Relaxed structures from a DFT study of these cases:
- a 2-atom Bi cluster on monolayer h-BN
- a single Bi adatom on monolayer h-BN
- a 3-atom Bi cluster on monolayer h-BN
- a 4-atom Bi cluster on monolayer h-BN
- a 5-atom Bi cluster on monolayer h-BN
- a 6-atom Bi cluster on monolayer h-BN

They can include metastable forms and reference structures, such as a clean host or a free molecule. Learned potentials proposed many of the starting structures, and made any amorphous part.

A slab (B25BiN25, net moment 3 μB), relaxed in r2SCAN+rVV10:
51
Lattice="12.4975 0 0 6.2488 10.8232 0 0 0 18.5" pbc="T T F"
B 0 0 2.006
B 2.5 0 2.006
B 4.999 0 1.992
B 7.499 0 1.979
B 9.999 0 1.992
N 1.25 0.721 2.007
N 3.75 0.721 2.001
N 6.249 0.722 1.976
N 8.749 0.721 1.974
N 11.248 0.722 1.999
B 1.25 2.164 2.007
B 3.749 2.164 2.002
B 6.249 2.165 1.981
B 8.749 2.165 1.979
B 11.248 2.165 1.999
N 2.5 2.886 2.009
N 4.999 2.886 1.994
N 7.499 2.887 1.975
N 9.998 2.887 1.991
N 12.498 2.886 2.005
B 2.499 4.329 2.01
B 4.999 4.329 2.002
B 7.498 4.33 1.99
B 9.998 4.33 1.998
B 12.498 4.329 2.007
N 3.749 5.051 2.009
N 6.248 5.051 2
N 8.748 5.051 1.996
N 11.249 5.051 2.004
N 13.747 5.051 2.01
B 3.749 6.494 2.01
B 6.248 6.494 2.006
B 8.748 6.494 2.004
B 11.248 6.494 2.006
B 13.747 6.494 2.009
N 4.998 7.216 2.009
N 7.498 7.215 2.006
N 9.998 7.215 2.006
N 12.497 7.216 2.007
N 14.997 7.216 2.009
B 4.999 8.659 2.007
B 7.499 8.658 2.008
B 9.998 8.658 2.006
B 12.497 8.659 2
B 14.997 8.659 2.001
N 6.249 9.38 2.008
N 8.748 9.38 2.008
N 11.247 9.38 2
N 13.747 9.38 1.991
N 16.247 9.38 2.001
Bi 7.5 1.403 5.577

A slab (B25BiN25, net moment 3 μB), relaxed in r2SCAN+rVV10:
51
Lattice="12.4975 0 0 6.2488 10.8232 0 0 0 18.5" pbc="T T F"
B -0.001 0 2.006
B 2.499 0 1.998
B 4.999 0 1.979
B 7.499 0 1.984
B 9.998 0 2.002
N 1.249 0.721 2.004
N 3.749 0.721 1.99
N 6.249 0.722 1.975
N 8.749 0.721 1.995
N 11.248 0.722 2.005
B 1.25 2.164 2.007
B 3.749 2.164 1.999
B 6.249 2.165 1.99
B 8.748 2.164 1.999
B 11.248 2.165 2.006
N 2.5 2.886 2.006
N 4.999 2.886 1.998
N 7.499 2.886 1.997
N 9.998 2.886 2.004
N 12.498 2.887 2.008
B 2.5 4.329 2.009
B 4.999 4.329 2.004
B 7.499 4.329 2.002
B 9.998 4.329 2.005
B 12.498 4.33 2.008
N 3.75 5.05 2.008
N 6.249 5.051 2.004
N 8.748 5.051 2.004
N 11.248 5.051 2.006
N 13.748 5.051 2.009
B 3.749 6.493 2.008
B 6.249 6.494 2.006
B 8.748 6.494 2.003
B 11.248 6.494 2.001
B 13.747 6.494 2.005
N 4.999 7.215 2.008
N 7.498 7.216 2.004
N 9.998 7.216 1.998
N 12.497 7.216 1.998
N 14.997 7.215 2.005
B 4.999 8.658 2.006
B 7.498 8.659 2.003
B 9.997 8.658 1.99
B 12.498 8.659 1.986
B 14.997 8.658 1.998
N 6.248 9.38 2.006
N 8.748 9.38 1.997
N 11.247 9.38 1.976
N 13.747 9.38 1.986
N 16.246 9.38 2.003
Bi 12.116 10.309 5.584

A slab (B25BiN25, net moment 3 μB), relaxed in r2SCAN+rVV10:
51
Lattice="12.4975 0 0 6.2488 10.8232 0 0 0 18.5" pbc="T T F"
B 0.001 0 2.007
B 2.499 0 2.004
B 4.999 0 1.986
B 7.499 0 1.976
B 9.999 0 1.996
N 1.25 0.722 2.007
N 3.749 0.721 1.997
N 6.248 0.721 1.975
N 8.749 0.721 1.986
N 11.248 0.721 2.005
B 1.25 2.166 2.008
B 3.75 2.164 2.001
B 6.249 2.165 1.99
B 8.749 2.164 1.996
B 11.248 2.165 2.006
N 2.5 2.887 2.006
N 4.999 2.886 1.999
N 7.499 2.886 1.997
N 9.998 2.886 2.005
N 12.497 2.887 2.009
B 2.499 4.33 2.006
B 4.999 4.329 2.004
B 7.498 4.329 2.004
B 9.998 4.329 2.007
B 12.497 4.33 2.008
N 3.749 5.051 2.006
N 6.249 5.051 2.006
N 8.748 5.051 2.007
N 11.247 5.051 2.007
N 13.747 5.051 2.006
B 3.75 6.494 2.004
B 6.249 6.494 2.007
B 8.747 6.494 2.007
B 11.247 6.494 2.003
B 13.747 6.494 2
N 4.999 7.216 2.005
N 7.498 7.216 2.008
N 9.997 7.215 2.004
N 12.497 7.215 1.996
N 14.997 7.215 1.997
B 4.999 8.659 2.004
B 7.498 8.659 2.008
B 9.997 8.658 2
B 12.497 8.658 1.985
B 14.998 8.658 1.988
N 6.249 9.381 2.007
N 8.748 9.38 2.005
N 11.248 9.38 1.989
N 13.748 9.379 1.972
N 16.247 9.38 1.996
Bi 13.225 10.408 5.584

A slab (B25BiN25, net moment 3 μB), relaxed in PBEsol:
51
Lattice="12.5185 0 0 6.2592 10.8413 0 0 0 18.5311" pbc="T T F"
B 0 0 2.009
B 2.504 0 2.01
B 5.008 0 1.996
B 7.512 0 1.983
B 10.016 0 1.995
N 1.252 0.722 2.01
N 3.756 0.722 2.004
N 6.26 0.723 1.98
N 8.763 0.723 1.978
N 11.267 0.723 2.003
B 1.252 2.168 2.011
B 3.756 2.168 2.005
B 6.259 2.169 1.984
B 8.764 2.169 1.982
B 11.267 2.169 2.002
N 2.504 2.891 2.012
N 5.007 2.891 1.998
N 7.512 2.891 1.979
N 10.015 2.891 1.994
N 12.519 2.891 2.008
B 2.503 4.336 2.013
B 5.007 4.337 2.005
B 7.511 4.337 1.994
B 10.015 4.337 2.001
B 12.519 4.336 2.01
N 3.755 5.059 2.013
N 6.259 5.059 2.003
N 8.763 5.059 2
N 11.267 5.059 2.008
N 13.77 5.06 2.013
B 3.755 6.505 2.013
B 6.258 6.505 2.009
B 8.762 6.505 2.007
B 11.267 6.505 2.01
B 13.77 6.505 2.012
N 5.007 7.228 2.012
N 7.511 7.227 2.01
N 10.015 7.227 2.01
N 12.518 7.228 2.01
N 15.022 7.228 2.012
B 5.008 8.674 2.01
B 7.511 8.673 2.012
B 10.014 8.672 2.009
B 12.518 8.674 2.003
B 15.022 8.673 2.004
N 6.26 9.396 2.012
N 8.763 9.396 2.011
N 11.266 9.396 2.003
N 13.77 9.396 1.994
N 16.274 9.396 2.004
Bi 7.512 1.405 5.586

A slab (B25BiN25, net moment 3 μB), relaxed in rev-vdW-DF2:
51
Lattice="12.5465 0 0 6.2732 10.8656 0 0 0 18.5725" pbc="T T F"
B 0 0 2.013
B 2.509 0 2.014
B 5.019 0 2
B 7.529 0 1.987
B 10.038 0 1.999
N 1.255 0.724 2.014
N 3.765 0.724 2.009
N 6.274 0.725 1.984
N 8.783 0.724 1.982
N 11.292 0.725 2.007
B 1.255 2.172 2.015
B 3.764 2.172 2.01
B 6.273 2.174 1.989
B 8.783 2.174 1.987
B 11.292 2.173 2.006
N 2.51 2.897 2.017
N 5.019 2.898 2.002
N 7.529 2.898 1.983
N 10.037 2.898 1.998
N 12.547 2.897 2.012
B 2.509 4.346 2.018
B 5.018 4.346 2.009
B 7.528 4.347 1.998
B 10.038 4.347 2.005
B 12.547 4.346 2.014
N 3.764 5.071 2.017
N 6.273 5.071 2.007
N 8.782 5.071 2.004
N 11.293 5.07 2.012
N 13.801 5.071 2.018
B 3.764 6.519 2.017
B 6.272 6.519 2.014
B 8.782 6.519 2.012
B 11.292 6.519 2.014
B 13.801 6.52 2.017
N 5.018 7.244 2.017
N 7.527 7.243 2.014
N 10.037 7.243 2.014
N 12.546 7.244 2.015
N 15.056 7.244 2.017
B 5.019 8.693 2.015
B 7.528 8.692 2.016
B 10.037 8.692 2.014
B 12.546 8.693 2.008
B 15.056 8.693 2.009
N 6.274 9.417 2.016
N 8.783 9.417 2.016
N 11.291 9.417 2.008
N 13.801 9.417 1.999
N 16.31 9.417 2.009
Bi 7.529 1.408 5.598

A slab (B25Bi2N25), relaxed in r2SCAN+rVV10:
52
Lattice="12.4975 0 0 6.2488 10.8232 0 0 0 18.5" pbc="T T F"
N 2.499 2.886 1.943
N 3.749 5.051 1.942
B 0 0 2.013
B 2.5 0 2.002
B 4.999 0 2.005
B 7.498 0 2.014
B 9.998 0 2.018
N 1.25 0.722 1.998
N 3.749 0.722 1.99
N 6.249 0.721 2.003
N 8.748 0.721 2.017
N 11.248 0.721 2.016
B 1.249 2.165 1.977
B 3.751 2.165 1.961
B 6.249 2.164 1.988
B 8.748 2.164 2.014
B 11.247 2.164 2.011
N 5 2.886 1.953
N 7.499 2.886 2.002
N 9.998 2.886 2.016
N 12.497 2.886 1.994
B 2.499 4.33 1.95
B 4.999 4.328 1.959
B 7.499 4.329 2.002
B 9.998 4.329 2.016
B 12.498 4.33 1.994
N 6.248 5.051 1.987
N 8.748 5.05 2.016
N 11.248 5.051 2.012
N 13.747 5.051 1.974
B 3.749 6.495 1.977
B 6.249 6.494 2
B 8.749 6.494 2.019
B 11.248 6.494 2.016
B 13.747 6.494 1.995
N 4.999 7.215 1.998
N 7.499 7.215 2.016
N 9.998 7.215 2.022
N 12.498 7.216 2.012
N 14.997 7.215 1.995
B 4.999 8.659 2.013
B 7.498 8.658 2.018
B 9.998 8.659 2.02
B 12.497 8.659 2.017
B 14.997 8.659 2.011
N 6.249 9.38 2.018
N 8.748 9.38 2.018
N 11.248 9.38 2.017
N 13.747 9.38 2.017
N 16.247 9.38 2.016
Bi 2.499 2.777 5.608
Bi 4.054 4.941 5.606

A slab (B25Bi2N25), relaxed in r2SCAN+rVV10:
52
Lattice="12.4975 0 0 6.2488 10.8232 0 0 0 18.5" pbc="T T F"
N 7.499 2.887 1.941
B 7.5 4.33 1.944
N 6.249 5.051 1.939
B 0 0 2.022
B 2.5 0 2.018
B 4.999 0 2.007
B 7.498 0 2.001
B 9.998 0 2.014
N 1.25 0.721 2.022
N 3.749 0.721 2.008
N 6.249 0.722 1.991
N 8.748 0.722 1.996
N 11.248 0.722 2.019
B 1.25 2.165 2.019
B 3.749 2.164 1.994
B 6.248 2.165 1.964
B 8.749 2.164 1.974
B 11.248 2.165 2.013
N 2.5 2.886 2.008
N 4.999 2.886 1.961
N 9.998 2.886 1.992
N 12.498 2.886 2.019
B 2.499 4.329 2.006
B 4.999 4.328 1.962
B 9.998 4.33 1.989
B 12.497 4.329 2.016
N 3.75 5.051 1.99
N 8.749 5.051 1.964
N 11.248 5.051 2.009
N 13.747 5.051 2.017
B 3.749 6.494 2
B 6.249 6.495 1.972
B 8.749 6.494 1.988
B 11.248 6.494 2.013
B 13.747 6.494 2.018
N 4.999 7.215 1.994
N 7.498 7.215 1.99
N 9.998 7.215 2.008
N 12.498 7.215 2.02
N 14.997 7.215 2.015
B 4.999 8.659 2.013
B 7.499 8.659 2.011
B 9.998 8.658 2.016
B 12.498 8.658 2.018
B 14.997 8.659 2.017
N 6.249 9.38 2.018
N 8.748 9.38 2.018
N 11.248 9.38 2.017
N 13.747 9.38 2.015
N 16.247 9.38 2.018
Bi 7.52 2.819 5.63
Bi 6.243 5.161 5.615

A slab (B25Bi2N25), relaxed in r2SCAN+rVV10:
52
Lattice="12.4975 0 0 6.2488 10.8232 0 0 0 18.5" pbc="T T F"
N 7.499 2.886 1.941
N 9.998 2.886 1.946
B 0 0 2.013
B 2.499 0 2.018
B 4.999 0 2.008
B 7.499 0 1.994
B 9.998 0 1.998
N 1.25 0.722 2.017
N 3.749 0.722 2.014
N 6.249 0.722 1.991
N 8.748 0.722 1.978
N 11.248 0.722 1.998
B 1.25 2.164 2.014
B 3.749 2.164 2.01
B 6.248 2.164 1.973
B 8.749 2.164 1.953
B 11.248 2.164 1.981
N 2.499 2.886 2.017
N 4.999 2.886 1.994
N 12.497 2.886 2.001
B 2.5 4.329 2.017
B 4.999 4.329 2
B 7.499 4.33 1.96
B 9.997 4.33 1.961
B 12.498 4.329 2.001
N 3.75 5.051 2.016
N 6.249 5.05 1.989
N 8.748 5.051 1.955
N 11.248 5.051 1.986
N 13.747 5.051 2.016
B 3.749 6.494 2.019
B 6.249 6.494 2.005
B 8.748 6.494 1.988
B 11.248 6.494 2.002
B 13.747 6.494 2.018
N 4.999 7.215 2.017
N 7.499 7.215 2.003
N 9.998 7.215 2.003
N 12.498 7.215 2.015
N 14.997 7.215 2.021
B 4.999 8.659 2.018
B 7.498 8.658 2.015
B 9.998 8.659 2.014
B 12.498 8.659 2.015
B 14.997 8.659 2.016
N 6.249 9.38 2.018
N 8.748 9.38 2.017
N 11.248 9.38 2.015
N 13.747 9.38 2.011
N 16.247 9.38 2.014
Bi 7.368 2.736 5.609
Bi 9.877 3.623 5.632

A slab (B25Bi2N25), relaxed in r2SCAN+rVV10:
52
Lattice="12.4975 0 0 6.2488 10.8232 0 0 0 18.5" pbc="T T F"
N 6.249 0.722 1.926
B 0 0 2.017
B 2.499 -0.001 2.003
B 7.499 0 1.952
B 9.998 0 1.994
N 1.25 0.721 2.014
N 3.75 0.721 1.982
N 8.748 0.722 1.968
N 11.248 0.722 2.008
B 1.25 2.164 2.013
B 3.749 2.165 1.988
B 6.249 2.165 1.954
B 8.749 2.164 1.983
B 11.248 2.164 2.01
N 2.5 2.886 2.007
N 4.999 2.886 1.977
N 7.499 2.886 1.976
N 9.998 2.886 2.004
N 12.498 2.886 2.017
B 2.499 4.329 2.014
B 4.999 4.33 2.004
B 7.499 4.329 2.002
B 9.998 4.329 2.013
B 12.498 4.329 2.017
N 3.749 5.051 2.017
N 6.249 5.051 2.012
N 8.748 5.051 2.014
N 11.248 5.051 2.018
N 13.747 5.051 2.016
B 3.749 6.494 2.021
B 6.249 6.494 2.023
B 8.748 6.494 2.018
B 11.248 6.494 2.011
B 13.747 6.494 2.008
N 4.999 7.215 2.026
N 7.499 7.215 2.023
N 9.998 7.215 2.011
N 12.498 7.216 1.998
N 14.997 7.216 2.01
B 4.999 8.659 2.021
B 7.499 8.659 2.021
B 9.998 8.659 1.997
B 12.497 8.659 1.976
B 14.998 8.659 1.994
N 6.249 9.38 2.023
N 8.748 9.38 2.008
N 11.248 9.38 1.966
N 13.747 9.381 1.966
N 16.247 9.38 2.004
B 11.248 10.822 1.957
Bi 5.958 1.071 5.554
Bi 13.515 9.585 5.781

A slab (B25Bi2N25), relaxed in PBEsol:
52
Lattice="12.5185 0 0 6.2592 10.8413 0 0 0 18.5311" pbc="T T F"
B 0 0 2.02
B 2.504 0 2.016
B 5.007 0 2.008
B 7.511 0 2.004
B 10.015 0 2.014
N 1.252 0.723 2.019
N 3.755 0.723 2.009
N 6.259 0.723 1.998
N 8.763 0.723 2.003
N 11.267 0.723 2.018
B 1.252 2.168 2.016
B 3.755 2.168 1.999
B 6.258 2.169 1.98
B 8.764 2.168 1.989
B 11.267 2.168 2.013
N 2.504 2.891 2.008
N 5.007 2.891 1.975
N 7.511 2.891 1.962
N 10.015 2.891 1.999
N 12.518 2.891 2.016
B 2.504 4.336 2.007
B 5.007 4.335 1.979
B 7.512 4.337 1.968
B 10.015 4.337 1.994
B 12.518 4.337 2.013
N 3.756 5.059 1.997
N 6.26 5.059 1.961
N 8.763 5.059 1.975
N 11.267 5.059 2.007
N 13.771 5.059 2.014
B 3.756 6.505 2.003
B 6.26 6.505 1.988
B 8.763 6.504 1.993
B 11.267 6.505 2.009
B 13.77 6.505 2.014
N 5.008 7.228 2.002
N 7.511 7.228 1.997
N 10.015 7.228 2.006
N 12.519 7.228 2.015
N 15.022 7.228 2.013
B 5.008 8.673 2.014
B 7.511 8.673 2.012
B 10.015 8.673 2.013
B 12.518 8.673 2.014
B 15.022 8.673 2.015
N 6.259 9.396 2.017
N 8.763 9.396 2.016
N 11.267 9.396 2.014
N 13.77 9.396 2.014
N 16.274 9.396 2.017
Bi 7.486 2.823 5.694
Bi 6.226 5.131 5.682

A slab (B25Bi2N25), relaxed in rev-vdW-DF2:
52
Lattice="12.5465 0 0 6.2732 10.8656 0 0 0 18.5725" pbc="T T F"
N 7.528 2.898 1.948
N 6.274 5.071 1.947
B 0 0 2.032
B 2.509 0 2.028
B 5.018 0 2.015
B 7.528 0 2.007
B 10.037 0 2.022
N 1.255 0.724 2.032
N 3.764 0.724 2.017
N 6.273 0.725 1.997
N 8.783 0.725 2.004
N 11.292 0.724 2.028
B 1.255 2.173 2.028
B 3.764 2.173 2.003
B 6.272 2.173 1.969
B 8.783 2.173 1.982
B 11.292 2.173 2.021
N 2.509 2.897 2.017
N 5.018 2.897 1.968
N 10.037 2.898 1.999
N 12.546 2.897 2.028
B 2.509 4.346 2.014
B 5.018 4.345 1.968
B 7.529 4.347 1.951
B 10.037 4.347 1.995
B 12.546 4.346 2.025
N 3.764 5.07 1.997
N 8.783 5.071 1.97
N 11.292 5.071 2.016
N 13.801 5.071 2.026
B 3.764 6.519 2.006
B 6.273 6.52 1.98
B 8.783 6.519 1.993
B 11.292 6.519 2.02
B 13.801 6.519 2.026
N 5.019 7.243 2.002
N 7.528 7.243 1.997
N 10.037 7.244 2.015
N 12.546 7.244 2.028
N 15.056 7.244 2.023
B 5.019 8.693 2.021
B 7.528 8.693 2.019
B 10.037 8.692 2.024
B 12.546 8.692 2.026
B 15.056 8.692 2.025
N 6.273 9.417 2.027
N 8.782 9.417 2.027
N 11.292 9.417 2.026
N 13.801 9.417 2.023
N 16.311 9.417 2.027
Bi 7.52 2.825 5.675
Bi 6.249 5.154 5.663

A slab (B25Bi3N25, net moment 1 μB), relaxed in r2SCAN+rVV10:
53
Lattice="12.4975 0 0 6.2488 10.8232 0 0 0 18.5" pbc="T T F"
N 3.749 0.721 1.937
N 8.748 9.379 1.932
B 8.75 10.821 1.943
B 4.999 0 1.965
B 7.498 0 2.013
B 9.997 0 2.026
N 1.251 0.722 1.97
N 6.248 0.721 1.991
N 8.748 0.721 2.026
N 11.248 0.721 2.018
B 1.251 2.167 1.979
B 3.749 2.165 1.963
B 6.249 2.164 1.995
B 8.748 2.164 2.025
B 11.248 2.165 2.02
N 2.499 2.887 1.96
N 5 2.886 1.976
N 7.499 2.886 2.016
N 9.998 2.886 2.029
N 12.498 2.886 2.01
B 2.499 4.329 1.994
B 4.999 4.329 1.999
B 7.499 4.329 2.016
B 9.998 4.329 2.025
B 12.498 4.33 2.017
N 3.749 5.051 2.006
N 6.249 5.051 2.012
N 8.748 5.051 2.019
N 11.248 5.051 2.022
N 13.747 5.051 2.012
B 3.749 6.494 2.018
B 6.249 6.494 2.012
B 8.748 6.494 2.004
B 11.248 6.494 2.011
B 13.747 6.494 2.019
N 4.999 7.215 2.017
N 7.498 7.216 1.999
N 9.998 7.216 1.993
N 12.498 7.215 2.013
N 14.997 7.215 2.023
B 4.999 8.658 2.016
B 7.499 8.658 1.976
B 9.998 8.658 1.963
B 12.498 8.659 2
B 14.997 8.658 2.025
N 6.249 9.38 1.995
N 11.248 9.38 1.966
N 13.747 9.38 2.016
N 16.247 9.38 2.027
B 6.248 10.822 1.992
Bi 1.116 0.68 5.531
Bi 3.687 1.942 5.651
Bi 9.631 9.759 5.671

A slab (B25Bi3N25, net moment 1 μB), relaxed in r2SCAN+rVV10:
53
Lattice="12.4975 0 0 6.2488 10.8232 0 0 0 18.5" pbc="T T F"
B 9.997 -0.001 1.948
N 8.748 0.722 1.927
B 0 -0.001 1.992
B 2.5 0 2.018
B 4.999 0 2.004
B 7.498 0.001 1.957
N 1.249 0.722 2.011
N 3.749 0.721 2.017
N 6.249 0.721 1.983
N 11.248 0.721 1.965
B 1.25 2.165 2.013
B 3.75 2.164 2.018
B 6.249 2.164 1.995
B 8.747 2.164 1.961
B 11.248 2.165 1.978
N 2.5 2.886 2.021
N 4.999 2.886 2.013
N 7.499 2.886 1.987
N 9.998 2.886 1.974
N 12.497 2.886 2.004
B 2.5 4.329 2.021
B 4.999 4.329 2.017
B 7.499 4.329 2.006
B 9.998 4.329 2
B 12.498 4.33 2.014
N 3.749 5.051 2.019
N 6.249 5.051 2.016
N 8.748 5.051 2.01
N 11.248 5.051 2.014
N 13.747 5.051 2.019
B 3.75 6.494 2.01
B 6.249 6.494 2.016
B 8.748 6.494 2.018
B 11.248 6.494 2.018
B 13.747 6.494 2.011
N 4.999 7.215 2.007
N 7.498 7.216 2.019
N 9.998 7.216 2.02
N 12.497 7.216 2.012
N 14.997 7.215 2
B 4.999 8.658 1.99
B 7.498 8.659 2.015
B 9.998 8.659 2.018
B 12.497 8.659 1.997
B 14.998 8.658 1.974
N 6.248 9.38 2
N 8.748 9.38 2.02
N 11.248 9.38 2.009
N 13.747 9.38 1.969
N 16.247 9.38 1.957
Bi 10.434 1.472 5.607
Bi 14.754 10.185 5.59
Bi 9.844 0.28 8.148

A slab (B25Bi3N25, net moment 1 μB), relaxed in r2SCAN+rVV10:
53
Lattice="12.4975 0 0 6.2488 10.8232 0 0 0 18.5" pbc="T T F"
B 4.999 -0.001 1.94
N 3.749 0.722 1.926
N 6.249 0.722 1.925
B 0 0 2.014
B 2.499 0 1.972
B 7.499 0 1.968
B 9.998 0 2.009
N 1.25 0.721 1.996
N 8.749 0.722 1.985
N 11.248 0.722 2.017
B 1.249 2.164 2.002
B 3.747 2.163 1.956
B 6.251 2.163 1.951
B 8.749 2.165 1.99
B 11.248 2.165 2.017
N 2.499 2.886 1.987
N 4.999 2.885 1.964
N 7.499 2.886 1.972
N 9.998 2.886 2.013
N 12.498 2.886 2.019
B 2.499 4.329 2.009
B 4.999 4.331 1.993
B 7.499 4.329 2
B 9.998 4.329 2.02
B 12.497 4.329 2.024
N 3.749 5.051 2.012
N 6.249 5.051 2.008
N 8.748 5.051 2.017
N 11.248 5.051 2.026
N 13.747 5.051 2.024
B 3.749 6.495 2.025
B 6.249 6.494 2.022
B 8.748 6.494 2.02
B 11.248 6.494 2.02
B 13.747 6.494 2.023
N 4.999 7.216 2.029
N 7.498 7.215 2.023
N 9.998 7.215 2.015
N 12.498 7.216 2.016
N 14.997 7.216 2.025
B 4.999 8.659 2.026
B 7.499 8.659 2.014
B 9.998 8.659 1.992
B 12.497 8.659 1.993
B 14.997 8.659 2.014
N 6.249 9.38 2.021
N 8.749 9.38 1.992
N 11.248 9.38 1.968
N 13.747 9.38 1.989
N 16.247 9.38 2.02
Bi 5.032 2.967 5.51
Bi 3.738 0.419 5.663
Bi 6.75 0.675 5.651

A slab (B25Bi3N25, net moment 1 μB), relaxed in r2SCAN+rVV10:
53
Lattice="12.4975 0 0 6.2488 10.8232 0 0 0 18.5" pbc="T T F"
B 4.999 4.329 1.942
N 3.749 5.051 1.93
N 6.25 5.051 1.926
B 0 0.001 2.025
B 2.5 0 2.024
B 4.999 0 2.02
B 7.498 0 2.02
B 9.998 0.001 2.022
N 1.25 0.722 2.025
N 3.749 0.722 2.017
N 6.249 0.722 2.014
N 8.748 0.722 2.022
N 11.248 0.722 2.028
B 1.25 2.165 2.013
B 3.75 2.165 1.993
B 6.249 2.165 1.992
B 8.748 2.165 2.013
B 11.248 2.165 2.024
N 2.5 2.886 1.99
N 4.999 2.886 1.968
N 7.499 2.886 1.99
N 9.998 2.886 2.018
N 12.498 2.886 2.018
B 2.499 4.329 1.969
B 7.499 4.329 1.97
B 9.998 4.329 2.012
B 12.498 4.329 2.006
N 8.748 5.051 1.995
N 11.248 5.051 2.014
N 13.747 5.051 1.981
B 3.747 6.492 1.954
B 6.251 6.492 1.959
B 8.748 6.494 2.002
B 11.248 6.494 2.015
B 13.747 6.494 1.987
N 4.999 7.215 1.968
N 7.498 7.216 1.99
N 9.998 7.215 2.018
N 12.498 7.215 2.011
N 14.997 7.215 1.97
B 4.999 8.66 1.996
B 7.499 8.658 2.012
B 9.998 8.658 2.024
B 12.497 8.658 2.018
B 14.996 8.658 2
N 6.248 9.38 2.015
N 8.748 9.38 2.025
N 11.248 9.38 2.026
N 13.747 9.38 2.016
N 16.247 9.38 2.009
Bi 5.001 7.273 5.521
Bi 6.023 4.603 5.659
Bi 3.055 5.171 5.651

A slab (B25Bi3N25, net moment 1 μB), relaxed in r2SCAN+rVV10:
53
Lattice="12.4975 0 0 6.2488 10.8232 0 0 0 18.5" pbc="T T F"
B 2.498 0 1.947
N 1.249 0.722 1.92
B 0 -0.001 1.957
B 4.999 0 1.99
B 7.499 0 2.018
B 9.998 0 2.005
N 3.749 0.722 1.963
N 6.249 0.721 2.011
N 8.748 0.721 2.016
N 11.248 0.722 1.982
B 1.25 2.165 1.955
B 3.749 2.166 1.979
B 6.249 2.165 2.013
B 8.748 2.165 2.017
B 11.248 2.165 1.989
N 2.5 2.886 1.97
N 4.999 2.886 2.005
N 7.499 2.886 2.021
N 9.998 2.886 2.01
N 12.498 2.886 1.978
B 2.5 4.329 1.999
B 4.999 4.329 2.014
B 7.498 4.329 2.021
B 9.998 4.329 2.016
B 12.498 4.329 2.002
N 3.749 5.051 2.012
N 6.249 5.051 2.02
N 8.748 5.051 2.021
N 11.248 5.051 2.016
N 13.747 5.051 2.008
B 3.749 6.494 2.018
B 6.249 6.494 2.014
B 8.748 6.494 2.013
B 11.248 6.494 2.017
B 13.748 6.494 2.019
N 4.999 7.216 2.014
N 7.498 7.216 2.006
N 9.998 7.216 2.011
N 12.498 7.215 2.02
N 14.997 7.215 2.021
B 4.999 8.658 2.002
B 7.498 8.659 1.982
B 9.998 8.658 1.991
B 12.498 8.658 2.015
B 14.997 8.658 2.019
N 6.249 9.38 1.975
N 8.748 9.38 1.964
N 11.248 9.38 1.999
N 13.747 9.38 2.02
N 16.247 9.38 2.01
Bi 0.829 1.089 5.558
Bi 9.567 10.508 5.599
Bi 2.412 0.727 8.112

A slab (B25Bi3N25, net moment 1 μB), relaxed in r2SCAN+rVV10:
53
Lattice="12.4975 0 0 6.2488 10.8232 0 0 0 18.5" pbc="T T F"
B 13.748 6.495 1.948
N 12.498 7.216 1.949
N 14.997 7.215 1.93
B 14.997 8.658 1.949
B 0 0 2.017
B 2.499 0 2.021
B 4.999 0 2.007
B 7.498 0 1.986
B 9.998 0 1.997
N 1.25 0.722 2.022
N 3.749 0.721 2.019
N 6.249 0.721 2.005
N 8.748 0.721 2.003
N 11.248 0.722 2.015
B 1.25 2.164 2.016
B 3.75 2.164 2.017
B 6.249 2.165 2.017
B 8.748 2.165 2.018
B 11.248 2.165 2.018
N 2.5 2.886 2.011
N 4.999 2.886 2.018
N 7.499 2.886 2.021
N 9.998 2.886 2.021
N 12.498 2.886 2.014
B 2.5 4.329 1.991
B 4.999 4.329 2.01
B 7.498 4.329 2.021
B 9.998 4.33 2.017
B 12.498 4.329 1.995
N 3.749 5.051 1.991
N 6.248 5.051 2.016
N 8.748 5.051 2.021
N 11.248 5.051 2.002
N 13.747 5.051 1.972
B 3.749 6.494 1.971
B 6.249 6.494 2.011
B 8.748 6.494 2.016
B 11.248 6.494 1.985
N 4.999 7.215 1.991
N 7.498 7.215 2.018
N 9.998 7.215 2.004
B 4.999 8.658 1.992
B 7.499 8.658 2.018
B 9.998 8.658 2.007
B 12.497 8.659 1.964
N 6.249 9.38 2.013
N 8.749 9.38 2.019
N 11.248 9.38 1.994
N 13.747 9.38 1.951
N 16.247 9.38 1.974
Bi 13.208 6.466 5.587
Bi 14.748 9.064 5.595
Bi 14.113 7.675 8.022

A slab (B25Bi3N25, net moment 1 μB), relaxed in PBEsol:
53
Lattice="12.5185 0 0 6.2592 10.8413 0 0 0 18.5311" pbc="T T F"
B 0 0 2.009
B 2.503 0 1.985
B 5.008 0 1.971
B 7.512 0 1.988
B 10.015 0 2.008
N 1.251 0.722 1.998
N 3.755 0.723 1.956
N 6.26 0.723 1.959
N 8.763 0.723 1.995
N 11.267 0.723 2.011
B 1.25 2.167 2.003
B 3.752 2.166 1.987
B 6.262 2.167 1.986
B 8.764 2.168 1.999
B 11.266 2.168 2.011
N 2.502 2.891 1.997
N 5.007 2.89 2
N 7.512 2.891 1.99
N 10.015 2.892 2.009
N 12.518 2.891 2.012
B 2.502 4.336 2.011
B 5.007 4.338 2.01
B 7.512 4.336 2.006
B 10.015 4.337 2.012
B 12.518 4.337 2.014
N 3.755 5.059 2.016
N 6.259 5.059 2.013
N 8.763 5.059 2.012
N 11.267 5.06 2.015
N 13.77 5.059 2.016
B 3.756 6.506 2.019
B 6.259 6.505 2.017
B 8.763 6.505 2.012
B 11.267 6.505 2.011
B 13.771 6.505 2.015
N 5.008 7.228 2.021
N 7.51 7.228 2.015
N 10.014 7.227 2.008
N 12.519 7.228 2.009
N 15.023 7.228 2.017
B 5.008 8.674 2.017
B 7.512 8.673 2.009
B 10.016 8.672 1.995
B 12.518 8.673 1.996
B 15.022 8.674 2.01
N 6.26 9.395 2.013
N 8.764 9.396 1.995
N 11.267 9.396 1.981
N 13.77 9.396 1.996
N 16.274 9.396 2.014
Bi 5.034 2.985 5.538
Bi 3.753 0.461 5.78
Bi 6.743 0.721 5.766
